Relaxed structures from a DFT study of these cases:
- Al vacancy in Al3Zr (Pm-3m)
- Zr vacancy in Al3Zr (Pm-3m)
- interstitial Al in Al3Zr (Pm-3m)
- interstitial Zr in Al3Zr (Pm-3m)
- Zr on Al's site in Al3Zr (Pm-3m)
- Al on Zr's site in Al3Zr (Pm-3m)

They can include metastable forms and reference structures, such as a clean host or a free molecule. Learned potentials proposed many of the starting structures, and made any amorphous part.

A periodic cell (Al162Zr55), relaxed in r2SCAN:
217
Lattice="12.2604 0 12.2604 0 12.2604 12.2604 0 -12.2604 12.2604" pbc="T T T"
Zr 0.055 0.055 4.032
Al 2.043 -2.104 4.176
Al 2.043 2.043 4.656
Al 0 -6.13 6.131
Al 2.043 -4.094 6.141
Al 2.043 -0.089 6.191
Al 2.043 2.043 8.141
Al 2.043 -6.12 8.167
Al 2.043 -2.054 8.181
Zr 4.097 -0.01 8.204
Zr 4.097 4.097 8.204
Al 2.043 -8.084 10.156
Al 2.043 -4.08 10.207
Al 0 -2.044 10.216
Al 4.087 -2.044 10.216
Al 2.043 0.002 10.224
Al 6.131 0 10.216
Al 0.002 2.043 10.224
Al 4.084 2.043 10.224
Al 2.043 4.084 10.224
Al 6.131 4.087 10.216
Al 0 6.131 10.216
Al 4.087 6.131 10.216
Al 2.043 -6.069 12.171
Zr 0.055 -12.206 12.315
Zr 0.055 -8.228 12.315
Zr 4.032 -8.228 12.315
Zr 4.097 -4.056 12.25
Al 2.043 -2.036 12.263
Al 6.131 -2.044 12.261
Zr -0.001 -0.001 12.26
Zr 4.087 -0.001 12.26
Zr 8.143 -0.01 12.25
Al 2.043 2.043 12.264
Al 6.123 2.043 12.263
Zr -0.001 4.087 12.26
Zr 4.087 4.087 12.26
Zr 8.143 4.097 12.25
Al 2.043 6.123 12.263
Al 6.131 6.131 12.261
Zr 4.097 8.143 12.25
Zr 2.043 -10.217 14.304
Al 6.191 -8.084 14.304
Al 2.043 -7.605 14.304
Al 4.176 -6.069 14.304
Al 8.181 -6.12 14.304
Al 2.043 -4.12 14.304
Al 6.141 -4.08 14.304
Al 10.207 -4.094 14.304
Al 8.167 -2.054 14.304
Al 12.171 -2.104 14.304
Al 0.002 -2.036 14.304
Al 4.084 -2.036 14.304
Al 10.156 -0.089 14.304
Al 2.043 0.003 14.304
Al 6.123 0.002 14.304
Al 0.003 2.043 14.304
Al 4.084 2.043 14.304
Al 8.207 2.043 14.304
Al 11.692 2.043 14.304
Al 2.043 4.084 14.304
Al 6.123 4.084 14.304
Al 0.002 6.123 14.304
Al 4.084 6.123 14.304
Al 2.043 8.207 14.304
Al 2.043 11.692 14.304
Zr 4.032 -12.206 16.292
Zr 0.055 -8.228 16.292
Zr 4.032 -8.228 16.292
Al 10.216 -6.13 16.347
Al 2.043 -2.036 16.345
Al 6.131 -2.044 16.347
Zr -0.001 -0.001 16.348
Zr 4.087 -0.001 16.348
Al 2.043 2.043 16.344
Al 6.123 2.043 16.345
Zr -0.001 4.087 16.348
Zr 4.087 4.087 16.348
Al 2.043 6.123 16.345
Al 6.131 6.131 16.347
Al 6.191 -10.217 16.436
Al 2.043 -6.069 16.436
Al 6.124 -6.137 16.353
Zr 4.097 -4.056 16.357
Zr 8.174 -4.087 16.355
Al 10.223 -2.037 16.353
Zr 8.143 -0.01 16.357
Al 10.156 2.043 16.436
Zr 8.143 4.097 16.357
Al 10.223 6.124 16.353
Zr 4.097 8.143 16.357
Zr 8.174 8.174 16.355
Al 6.124 10.223 16.353
Al 8.181 -10.217 18.401
Al 6.124 -8.168 18.384
Al 10.216 -8.174 18.391
Al 4.092 -6.137 18.384
Al 8.171 -6.128 18.393
Al 2.043 -4.08 18.401
Al 6.133 -4.089 18.393
Al 10.214 -4.085 18.393
Al 0 -2.044 18.391
Al 4.087 -2.044 18.391
Al 8.176 -2.046 18.393
Al 12.255 -2.037 18.384
Al 2.043 0.002 18.383
Al 6.131 0 18.391
Al 10.223 -0.005 18.384
Al 0.002 2.043 18.383
Al 4.084 2.043 18.383
Al 8.167 2.043 18.401
Al 2.043 4.084 18.383
Al 6.131 4.087 18.391
Al 10.223 4.092 18.384
Al 4.087 6.131 18.391
Al 8.176 6.133 18.393
Al 12.255 6.124 18.384
Al 6.133 8.176 18.393
Al 10.214 8.171 18.393
Al 4.092 10.223 18.384
Al 8.171 10.214 18.393
Al 6.124 12.255 18.384
Al 4.176 -10.217 18.451
Al 2.043 -8.084 18.451
Al 12.171 2.043 18.451
Al 6.141 -10.217 20.441
Al 10.207 -10.217 20.427
Zr 8.174 -8.166 20.434
Al 2.043 -6.12 20.441
Al 6.133 -6.128 20.432
Al 10.214 -6.128 20.436
Zr 4.095 -4.087 20.434
Zr 8.174 -4.087 20.434
Zr 12.252 -4.087 20.434
Al 2.043 -2.054 20.427
Al 6.133 -2.046 20.436
Al 10.214 -2.046 20.432
Zr 4.097 -0.01 20.403
Zr 8.174 -0.008 20.434
Al 6.141 2.043 20.427
Al 10.207 2.043 20.441
Zr 4.097 4.097 20.403
Zr 8.174 4.095 20.434
Al 6.133 6.133 20.436
Al 10.214 6.133 20.432
Zr 4.095 8.174 20.434
Zr 8.174 8.174 20.434
Zr 12.252 8.174 20.434
Al 6.133 10.214 20.432
Al 10.214 10.214 20.436
Zr 8.174 12.252 20.434
Zr 12.25 -0.01 20.465
Al 2.043 2.043 20.467
Zr 12.25 4.097 20.465
Al 12.171 -10.217 22.417
Al 2.043 -0.089 22.417
Al 4.176 2.043 22.417
Al 8.167 -10.217 22.467
Al 10.223 -8.168 22.484
Al 8.176 -6.128 22.475
Al 12.255 -6.137 22.484
Al 2.043 -4.094 22.467
Al 6.133 -4.085 22.475
Al 10.214 -4.089 22.475
Al 4.092 -2.037 22.484
Al 8.171 -2.046 22.475
Al 6.124 -0.005 22.484
Al 10.216 0 22.477
Al 8.181 2.043 22.467
Al 6.124 4.092 22.484
Al 10.216 4.087 22.477
Al 4.092 6.124 22.484
Al 8.171 6.133 22.475
Al 6.133 8.171 22.475
Al 10.214 8.176 22.475
Al 8.176 10.214 22.475
Al 12.255 10.223 22.484
Al 10.223 12.255 22.484
Al 2.043 2.043 23.952
Al 10.156 -10.217 24.432
Al 2.043 -2.104 24.432
Al 6.191 2.043 24.432
Al 10.223 -6.137 24.515
Zr 8.174 -4.087 24.513
Zr 12.25 -4.056 24.511
Al 6.124 -2.037 24.515
Al 10.216 -2.044 24.521
Zr 8.204 -0.01 24.511
Al 10.224 2.043 24.523
Zr 8.204 4.097 24.511
Al 6.124 6.124 24.515
Al 10.216 6.131 24.521
Zr 12.25 8.143 24.511
Zr 8.174 8.174 24.513
Al 10.223 10.223 24.515
Zr 4.032 0.055 24.576
Al 10.156 -8.084 26.564
Al 8.167 -6.12 26.564
Al 12.171 -6.069 26.564
Al 6.141 -4.094 26.564
Al 10.207 -4.08 26.564
Al 4.176 -2.104 26.564
Al 8.181 -2.054 26.564
Al 6.191 -0.089 26.564
Al 10.224 0.002 26.564
Al 4.656 2.043 26.564
Al 8.141 2.043 26.564
Al 10.224 4.084 26.564
Zr 12.25 -4.056 28.617
Al 10.216 -2.044 28.607
Zr 8.204 -0.01 28.617
Al 10.224 2.043 28.605
Zr 8.204 4.097 28.617
Zr 12.25 8.143 28.617
Al 10.216 0 30.651
Zr 12.25 -0.01 32.664
Zr 12.25 4.097 32.664

A periodic cell (Al163Zr54), relaxed in r2SCAN:
217
Lattice="12.2604 0 12.2604 0 12.2604 12.2604 0 -12.2604 12.2604" pbc="T T T"
Zr 0.054 0.054 4.033
Al 2.043 -2.094 4.16
Al 2.043 2.043 4.597
Al 2.043 -4.091 6.137
Al 2.043 -0.073 6.18
Al 2.043 2.043 8.134
Al 2.043 -6.123 8.169
Al 2.043 -2.05 8.178
Zr 4.093 -0.006 8.2
Zr 4.093 4.093 8.2
Al 2.043 -8.101 10.167
Al 2.043 -4.082 10.21
Al 4.088 -2.045 10.216
Al 2.043 0.003 10.223
Al 6.131 -0.001 10.216
Al 0.003 2.043 10.223
Al 4.084 2.043 10.223
Al 2.043 4.084 10.223
Al 2.043 -6.08 12.188
Zr 0.054 -12.207 12.314
Zr 0.054 -8.227 12.314
Zr 4.033 -8.227 12.314
Zr 4.093 -4.061 12.254
Al 2.043 -2.037 12.264
Al 6.131 -2.045 12.259
Zr 0 0 12.26
Zr 4.087 0 12.26
Zr 8.147 -0.006 12.254
Al 2.043 2.043 12.264
Al 6.124 2.043 12.264
Zr 0 4.087 12.26
Zr 4.087 4.087 12.26
Zr 8.147 4.093 12.254
Al 2.043 6.124 12.264
Zr 4.093 8.147 12.254
Al 2.043 -10.217 14.304
Al 6.18 -8.101 14.304
Al 2.043 -7.663 14.304
Al 4.16 -6.08 14.304
Al 8.178 -6.123 14.304
Al 2.043 -4.126 14.304
Al 6.137 -4.082 14.304
Al 10.21 -4.091 14.304
Al 8.169 -2.05 14.304
Al 12.188 -2.094 14.304
Al 0.003 -2.037 14.304
Al 4.084 -2.037 14.304
Al 10.167 -0.073 14.304
Al 2.043 0.004 14.304
Al 6.124 0.003 14.304
Al 0.004 2.043 14.304
Al 4.083 2.043 14.304
Al 8.213 2.043 14.304
Al 11.75 2.043 14.304
Al 2.043 4.083 14.304
Al 6.124 4.084 14.304
Al 0.003 6.124 14.304
Al 4.084 6.124 14.304
Al 2.043 8.213 14.304
Al 2.043 11.75 14.304
Zr 4.033 -12.207 16.294
Zr 0.054 -8.227 16.294
Zr 4.033 -8.227 16.294
Al 10.216 -6.129 16.349
Al 2.043 -2.037 16.344
Al 6.131 -2.045 16.349
Zr 0 0 16.347
Zr 4.087 0 16.347
Al 2.043 2.043 16.343
Al 6.124 2.043 16.344
Zr 0 4.087 16.347
Zr 4.087 4.087 16.347
Al 2.043 6.124 16.344
Al 6.131 6.131 16.349
Al 6.18 -10.217 16.42
Al 2.043 -6.08 16.42
Al 6.118 -6.142 16.352
Zr 4.093 -4.061 16.353
Zr 8.174 -4.087 16.351
Al 10.229 -2.031 16.352
Zr 8.147 -0.006 16.353
Al 10.167 2.043 16.42
Zr 8.147 4.093 16.353
Al 10.229 6.118 16.352
Zr 4.093 8.147 16.353
Zr 8.174 8.174 16.351
Al 6.118 10.229 16.352
Al 4.16 -10.217 18.441
Al 8.178 -10.217 18.398
Al 6.118 -8.169 18.378
Al 10.216 -8.172 18.392
Al 2.043 -8.101 18.441
Al 4.091 -6.142 18.378
Al 8.17 -6.129 18.391
Al 12.259 -6.129 18.392
Al 2.043 -4.082 18.398
Al 6.131 -4.091 18.391
Al 10.216 -4.083 18.391
Al 4.088 -2.045 18.392
Al 8.177 -2.044 18.391
Al 12.256 -2.031 18.378
Al 2.043 0.003 18.384
Al 6.131 -0.001 18.392
Al 10.229 -0.004 18.378
Al 0.003 2.043 18.384
Al 4.084 2.043 18.384
Al 8.169 2.043 18.398
Al 12.188 2.043 18.441
Al 2.043 4.084 18.384
Al 6.131 4.088 18.392
Al 10.229 4.091 18.378
Al 4.088 6.131 18.392
Al 8.177 6.131 18.391
Al 12.256 6.118 18.378
Al 6.131 8.177 18.391
Al 10.216 8.17 18.391
Al 4.091 10.229 18.378
Al 8.17 10.216 18.391
Al 6.118 12.256 18.378
Al 6.137 -10.217 20.438
Al 10.21 -10.217 20.429
Zr 8.174 -8.17 20.434
Al 2.043 -6.123 20.438
Al 6.131 -6.129 20.43
Al 10.216 -6.129 20.438
Zr 4.09 -4.087 20.434
Zr 8.174 -4.087 20.434
Zr 12.257 -4.087 20.434
Al 2.043 -2.05 20.429
Al 6.131 -2.044 20.438
Al 10.216 -2.044 20.43
Zr 4.093 -0.006 20.408
Zr 8.174 -0.004 20.434
Al 6.137 2.043 20.429
Al 10.21 2.043 20.438
Zr 4.093 4.093 20.408
Zr 8.174 4.09 20.434
Al 6.131 6.131 20.438
Al 10.216 6.131 20.43
Zr 4.09 8.174 20.434
Zr 8.174 8.174 20.434
Zr 12.257 8.174 20.434
Al 6.131 10.216 20.43
Al 10.216 10.216 20.438
Zr 8.174 12.257 20.434
Zr 12.254 -0.006 20.46
Al 2.043 2.043 20.473
Zr 12.254 4.093 20.46
Al 12.188 -10.217 22.427
Al 2.043 -0.073 22.427
Al 4.16 2.043 22.427
Al 8.169 -10.217 22.47
Al 6.131 -8.172 22.476
Al 10.229 -8.169 22.489
Al 4.088 -6.129 22.476
Al 8.177 -6.129 22.477
Al 12.256 -6.142 22.489
Al 2.043 -4.091 22.47
Al 6.131 -4.083 22.477
Al 10.216 -4.091 22.477
Al 4.091 -2.031 22.489
Al 8.17 -2.044 22.477
Al 12.259 -2.045 22.476
Al 6.118 -0.004 22.489
Al 10.216 -0.001 22.476
Al 8.178 2.043 22.47
Al 6.118 4.091 22.489
Al 10.216 4.088 22.476
Al 4.091 6.118 22.489
Al 8.17 6.131 22.477
Al 12.259 6.131 22.476
Al 6.131 8.17 22.477
Al 10.216 8.177 22.477
Al 8.177 10.216 22.477
Al 12.256 10.229 22.489
Al 10.229 12.256 22.489
Al 2.043 2.043 24.011
Al 10.167 -10.217 24.448
Al 2.043 -2.094 24.448
Al 6.18 2.043 24.448
Al 6.131 -6.129 24.519
Al 10.229 -6.142 24.516
Zr 8.174 -4.087 24.517
Zr 12.254 -4.061 24.515
Al 6.118 -2.031 24.516
Al 10.216 -2.045 24.519
Zr 8.2 -0.006 24.515
Al 10.223 2.043 24.524
Zr 8.2 4.093 24.515
Al 6.118 6.118 24.516
Al 10.216 6.131 24.519
Zr 12.254 8.147 24.515
Zr 8.174 8.174 24.517
Al 10.229 10.229 24.516
Zr 4.033 0.054 24.574
Al 10.167 -8.101 26.564
Al 8.169 -6.123 26.564
Al 12.188 -6.08 26.564
Al 6.137 -4.091 26.564
Al 10.21 -4.082 26.564
Al 4.16 -2.094 26.564
Al 8.178 -2.05 26.564
Al 6.18 -0.073 26.564
Al 10.223 0.003 26.564
Al 4.597 2.043 26.564
Al 8.134 2.043 26.564
Al 10.223 4.084 26.564
Zr 12.254 -4.061 28.614
Al 10.216 -2.045 28.609
Zr 8.2 -0.006 28.614
Al 10.223 2.043 28.604
Zr 8.2 4.093 28.614
Zr 12.254 8.147 28.614
Al 12.259 -2.045 30.652
Al 10.216 -0.001 30.652
Zr 12.254 -0.006 32.668
Zr 12.254 4.093 32.668

A periodic cell (Al162Zr53), relaxed in r2SCAN:
215
Lattice="12.2604 0 12.2604 0 12.2604 12.2604 0 -12.2604 12.2604" pbc="T T T"
Al 0 -1.985 1.985
Al 1.985 0 1.985
Al 0 1.985 1.985
Zr 0 -4.084 4.084
Al 2.032 -2.032 4.079
Zr 0 0 4.092
Zr 4.084 0 4.084
Al 2.032 2.032 4.079
Zr 0 4.084 4.084
Al 0 -6.13 6.13
Al 2.043 -4.085 6.128
Al 0 -2.046 6.129
Al 4.085 -2.043 6.128
Al 2.046 0 6.129
Al 6.13 0 6.13
Al 0 2.046 6.129
Al 4.085 2.043 6.128
Al 2.043 4.085 6.128
Al 0 6.13 6.13
Zr 0 -8.176 8.176
Al 2.043 -6.132 8.175
Zr 0 -4.086 8.174
Zr 4.084 -4.084 8.176
Al 2.042 -2.042 8.175
Al 6.132 -2.043 8.175
Zr 0 0 8.17
Zr 4.086 0 8.174
Zr 8.176 0 8.176
Al 2.042 2.042 8.175
Al 6.132 2.043 8.175
Zr 0 4.086 8.174
Zr 4.084 4.084 8.176
Al 2.043 6.132 8.175
Zr 0 8.176 8.176
Al 2.032 -8.181 10.229
Al 0 -6.131 10.214
Al 4.085 -6.132 10.217
Al 2.042 -4.086 10.218
Al 6.132 -4.085 10.217
Al 0 -2.043 10.218
Al 4.086 -2.042 10.218
Al 8.181 -2.032 10.229
Al 2.043 0 10.218
Al 6.131 0 10.214
Al 0 2.043 10.218
Al 4.086 2.042 10.218
Al 8.181 2.032 10.229
Al 2.042 4.086 10.218
Al 6.132 4.085 10.217
Al 0 6.131 10.214
Al 4.085 6.132 10.217
Al 2.032 8.181 10.229
Al 0 -10.276 10.276
Al 10.276 0 10.276
Al 0 10.276 10.276
Al 1.985 -10.276 12.26
Zr 0 -8.168 12.26
Zr 4.084 -8.176 12.26
Al 2.046 -6.131 12.26
Al 6.13 -6.13 12.26
Zr 0 -4.091 12.26
Zr 4.086 -4.086 12.26
Zr 8.176 -4.084 12.26
Al 2.043 -2.043 12.26
Al 6.131 -2.046 12.26
Al 10.276 -1.985 12.26
Zr 0 0 12.26
Zr 4.091 0 12.26
Zr 8.168 0 12.26
Al 2.043 2.043 12.26
Al 6.131 2.046 12.26
Al 10.276 1.985 12.26
Zr 0 4.091 12.26
Zr 4.086 4.086 12.26
Zr 8.176 4.084 12.26
Al 2.046 6.131 12.26
Al 6.13 6.13 12.26
Zr 0 8.168 12.26
Zr 4.084 8.176 12.26
Al 1.985 10.276 12.26
Al 10.276 0 14.245
Al 2.032 -8.181 14.292
Al 6.128 -8.175 14.303
Al 0 -6.131 14.307
Al 4.085 -6.132 14.303
Al 8.175 -6.128 14.303
Al 2.042 -4.086 14.303
Al 6.132 -4.085 14.303
Al 0 -2.043 14.303
Al 4.086 -2.042 14.303
Al 8.181 -2.032 14.292
Al 2.043 0 14.303
Al 6.131 0 14.307
Al 0 2.043 14.303
Al 4.086 2.042 14.303
Al 8.181 2.032 14.292
Al 2.042 4.086 14.303
Al 6.132 4.085 14.303
Al 0 6.131 14.307
Al 4.085 6.132 14.303
Al 8.175 6.128 14.303
Al 2.032 8.181 14.292
Al 6.128 8.175 14.303
Al 6.128 -10.217 16.346
Zr 4.08 -8.181 16.34
Al 2.043 -6.132 16.346
Al 6.13 -6.13 16.343
Al 10.217 -6.128 16.346
Zr 0 -4.086 16.346
Zr 4.084 -4.084 16.345
Zr 8.181 -4.08 16.34
Al 2.042 -2.042 16.346
Al 6.132 -2.043 16.346
Al 10.229 -2.032 16.339
Zr 4.086 0 16.346
Zr 8.176 0 16.344
Al 2.042 2.042 16.346
Al 6.132 2.043 16.346
Al 10.229 2.032 16.339
Zr 0 4.086 16.346
Zr 4.084 4.084 16.345
Zr 8.181 4.08 16.34
Al 2.043 6.132 16.346
Al 6.13 6.13 16.343
Al 10.217 6.128 16.346
Zr 4.08 8.181 16.34
Al 6.128 10.217 16.346
Zr 0 0 16.351
Al 8.175 -10.217 18.392
Al 6.13 -8.177 18.391
Al 10.217 -8.175 18.392
Al 4.083 -6.13 18.391
Al 8.177 -6.13 18.391
Al 2.043 -4.085 18.392
Al 6.13 -4.083 18.391
Al 10.217 -4.085 18.389
Al 0 -2.046 18.392
Al 4.085 -2.043 18.392
Al 8.175 -2.043 18.389
Al 2.046 0 18.392
Al 6.13 0 18.391
Al 10.214 0 18.389
Al 0 2.046 18.392
Al 4.085 2.043 18.392
Al 8.175 2.043 18.389
Al 2.043 4.085 18.392
Al 6.13 4.083 18.391
Al 10.217 4.085 18.389
Al 4.083 6.13 18.391
Al 8.177 6.13 18.391
Al 6.13 8.177 18.391
Al 10.217 8.175 18.392
Al 8.175 10.217 18.392
Zr 8.181 -8.181 20.441
Al 6.13 -6.13 20.438
Al 10.217 -6.132 20.435
Zr 4.08 -4.08 20.441
Zr 8.176 -4.084 20.436
Al 2.032 -2.032 20.442
Al 6.128 -2.043 20.435
Al 10.218 -2.042 20.435
Zr 0 0 20.429
Zr 4.084 0 20.437
Zr 8.174 0 20.435
Al 2.032 2.032 20.442
Al 6.128 2.043 20.435
Al 10.218 2.042 20.435
Zr 4.08 4.08 20.441
Zr 8.176 4.084 20.436
Al 6.13 6.13 20.438
Al 10.217 6.132 20.435
Zr 8.181 8.181 20.441
Al 10.229 -8.181 22.489
Al 8.175 -6.132 22.478
Al 6.128 -4.085 22.478
Al 10.218 -4.086 22.478
Al 4.079 -2.032 22.489
Al 8.175 -2.042 22.478
Al 1.985 0 22.536
Al 6.129 0 22.475
Al 10.218 0 22.478
Al 4.079 2.032 22.489
Al 8.175 2.042 22.478
Al 6.128 4.085 22.478
Al 10.218 4.086 22.478
Al 8.175 6.132 22.478
Al 10.229 8.181 22.489
Al 10.214 -6.131 24.521
Zr 8.174 -4.086 24.521
Al 6.129 -2.046 24.521
Al 10.218 -2.043 24.521
Zr 4.092 0 24.521
Zr 8.17 0 24.521
Al 6.129 2.046 24.521
Al 10.218 2.043 24.521
Zr 8.174 4.086 24.521
Al 10.214 6.131 24.521
Al 10.229 -8.181 26.552
Al 10.218 -4.086 26.563
Al 4.079 -2.032 26.552
Al 8.175 -2.042 26.563
Al 6.129 0 26.567
Al 10.218 0 26.563
Al 4.079 2.032 26.552
Al 8.175 2.042 26.563
Al 10.218 4.086 26.563
Al 10.229 8.181 26.552
Zr 8.176 -4.084 28.605
Al 10.218 -2.042 28.606
Zr 8.174 0 28.607
Al 10.218 2.042 28.606
Zr 8.176 4.084 28.605
Al 10.214 0 30.652
Al 10.229 -2.032 32.702
Al 10.229 2.032 32.702

A periodic cell (Al161Zr54), relaxed in r2SCAN:
215
Lattice="12.2604 0 12.2604 0 12.2604 12.2604 0 -12.2604 12.2604" pbc="T T T"
Al 0 -2.014 2.043
Al 2.006 0.027 2.043
Al 2.042 -2.041 4.083
Zr 0 -0.021 4.108
Zr 4.082 0.003 4.084
Al 2.006 2.043 4.06
Zr 0 4.108 4.108
Al 0 -6.131 6.129
Al 0 -2.043 6.13
Al 4.087 -2.042 6.129
Al 2.042 0.003 6.128
Al 6.128 0.002 6.128
Al 0 2.043 6.101
Al 4.076 2.043 6.123
Al 2.042 4.083 6.128
Al 0 6.13 6.13
Zr 0 -4.087 8.174
Zr 4.088 -4.087 8.174
Al 2.043 -2.043 8.176
Al 6.13 -2.043 8.174
Zr 0 0.004 8.172
Zr 4.087 0 8.173
Zr 8.173 0 8.174
Al 2.044 2.043 8.176
Al 6.13 2.043 8.174
Zr 0 4.083 8.172
Zr 4.087 4.087 8.173
Al 2.043 6.13 8.176
Zr 0 8.174 8.174
Al 0 -10.217 10.246
Al 2.042 -8.177 10.219
Al 0 -6.131 10.217
Al 4.087 -6.132 10.219
Al 2.043 -4.084 10.217
Al 6.13 -4.087 10.217
Al 0 -2.042 10.218
Al 4.086 -2.043 10.217
Al 8.173 -2.042 10.219
Al 2.042 0 10.216
Al 6.133 0.002 10.219
Al 0 2.043 10.217
Al 4.086 2.043 10.217
Al 2.042 4.087 10.216
Al 6.133 4.085 10.219
Al 0 6.129 10.218
Al 4.086 6.13 10.217
Al 2.043 8.171 10.217
Al 0 10.217 10.217
Zr 0 -8.153 12.239
Zr 0 12.239 12.239
Al 2.006 -10.217 12.287
Zr 4.082 -8.177 12.263
Al 2.042 -6.132 12.264
Al 6.128 -6.132 12.262
Zr 0 -4.088 12.265
Zr 4.087 -4.087 12.261
Zr 8.173 -4.086 12.261
Al 2.042 -2.044 12.26
Al 6.133 -2.041 12.262
Al 10.218 -2.041 12.264
Zr 0 0.002 12.262
Zr 4.086 0 12.26
Zr 8.178 0.003 12.263
Al 2.043 2.043 12.261
Al 6.13 2.043 12.259
Zr 0 4.085 12.262
Zr 4.086 4.087 12.26
Zr 8.178 4.084 12.263
Al 2.042 6.131 12.26
Al 6.133 6.128 12.262
Zr 0 8.175 12.265
Zr 4.087 8.174 12.261
Al 2.042 10.219 12.264
Al 2.006 -8.2 14.304
Al 6.13 -8.173 14.304
Al 0 -6.159 14.304
Al 4.076 -6.137 14.304
Al 8.174 -6.13 14.304
Al 2.044 -4.085 14.304
Al 6.13 -4.087 14.304
Al 10.217 -4.089 14.304
Al 0 -2.044 14.304
Al 4.086 -2.044 14.304
Al 8.185 -2.037 14.304
Al 2.043 0 14.304
Al 6.13 -0.001 14.304
Al 10.254 0.027 14.304
Al 0 2.043 14.304
Al 4.086 2.043 14.304
Al 8.151 2.043 14.304
Al 2.043 4.087 14.304
Al 6.13 4.088 14.304
Al 0 6.13 14.304
Al 4.086 6.131 14.304
Al 2.044 8.172 14.304
Al 6.13 8.174 14.304
Al 4.076 10.224 14.304
Al 6.13 -10.217 16.348
Zr 4.082 -8.177 16.344
Zr 8.174 -8.174 16.347
Al 2.042 -6.132 16.344
Al 6.128 -6.132 16.345
Al 10.218 -6.13 16.347
Zr 0 -4.088 16.343
Zr 4.087 -4.087 16.347
Zr 8.173 -4.086 16.347
Al 2.042 -2.044 16.347
Al 6.133 -2.041 16.345
Al 10.218 -2.041 16.344
Zr 0 0.002 16.345
Zr 4.086 0 16.347
Zr 8.178 0.003 16.344
Al 2.043 2.043 16.347
Al 6.13 2.043 16.348
Al 10.254 2.043 16.321
Zr 0 4.085 16.345
Zr 4.086 4.087 16.347
Zr 8.178 4.084 16.344
Al 2.042 6.131 16.347
Al 6.133 6.128 16.345
Zr 0 8.175 16.343
Zr 4.087 8.174 16.347
Zr 8.173 8.173 16.347
Al 6.128 10.219 16.345
Al 8.174 -10.217 18.391
Al 6.128 -8.176 18.388
Al 10.218 -8.173 18.391
Al 4.087 -6.132 18.389
Al 8.175 -6.13 18.39
Al 2.043 -4.084 18.39
Al 6.13 -4.087 18.39
Al 10.217 -4.09 18.39
Al 0 -2.042 18.389
Al 4.086 -2.043 18.39
Al 8.173 -2.042 18.389
Al 2.042 0 18.391
Al 6.133 0.002 18.388
Al 10.218 0.003 18.389
Al 0 2.043 18.391
Al 4.086 2.043 18.391
Al 8.185 2.043 18.384
Al 2.042 4.087 18.391
Al 6.133 4.085 18.388
Al 10.218 4.083 18.389
Al 4.086 6.13 18.39
Al 8.173 6.129 18.389
Al 2.043 8.171 18.39
Al 6.13 8.174 18.39
Al 8.175 10.217 18.39
Al 10.217 -10.217 20.432
Zr 8.173 -8.174 20.435
Al 6.13 -6.131 20.434
Al 10.217 -6.13 20.431
Zr 4.088 -4.087 20.434
Zr 8.172 -4.087 20.434
Al 2.043 -2.043 20.431
Al 6.13 -2.043 20.434
Al 10.217 -2.043 20.437
Zr 0 0.004 20.435
Zr 4.087 0 20.435
Zr 8.173 0 20.433
Al 2.044 2.043 20.432
Al 6.13 2.043 20.434
Al 10.217 2.043 20.436
Zr 0 4.083 20.435
Zr 4.087 4.087 20.435
Zr 8.173 4.087 20.433
Al 2.043 6.13 20.431
Al 6.13 6.13 20.434
Al 10.217 6.13 20.437
Zr 8.172 8.174 20.434
Al 10.218 -12.257 22.479
Al 8.185 -10.217 22.484
Al 10.218 -8.177 22.479
Al 8.173 -6.132 22.479
Al 6.13 -4.087 22.478
Al 10.217 -4.084 22.478
Al 4.087 -2.042 22.479
Al 8.175 -2.043 22.477
Al 2.042 0.003 22.479
Al 6.128 0.002 22.48
Al 10.218 0 22.477
Al 4.076 2.043 22.484
Al 8.174 2.043 22.477
Al 6.128 4.085 22.48
Al 10.218 4.087 22.477
Al 8.175 6.13 22.477
Al 10.217 8.171 22.478
Al 10.254 -10.217 24.547
Al 10.218 -6.132 24.524
Zr 8.173 -4.087 24.521
Al 6.128 -2.041 24.523
Al 10.218 -2.044 24.521
Zr 4.082 0.003 24.524
Zr 8.174 0 24.521
Al 6.13 2.043 24.52
Al 10.217 2.043 24.521
Zr 8.174 4.087 24.521
Al 10.218 6.131 24.521
Al 10.254 -8.2 26.564
Al 8.185 -6.137 26.564
Al 10.217 -4.085 26.564
Al 8.174 -2.044 26.564
Al 6.13 -0.001 26.564
Al 10.217 0 26.564
Al 4.11 2.043 26.564
Al 8.174 2.043 26.564
Al 10.217 4.087 26.564
Al 10.218 -6.132 28.604
Al 10.218 -2.044 28.608
Zr 8.174 0 28.608
Al 10.217 2.043 28.607
Al 10.217 -4.084 30.651
Al 10.218 0 30.652
Al 10.217 -2.043 32.692
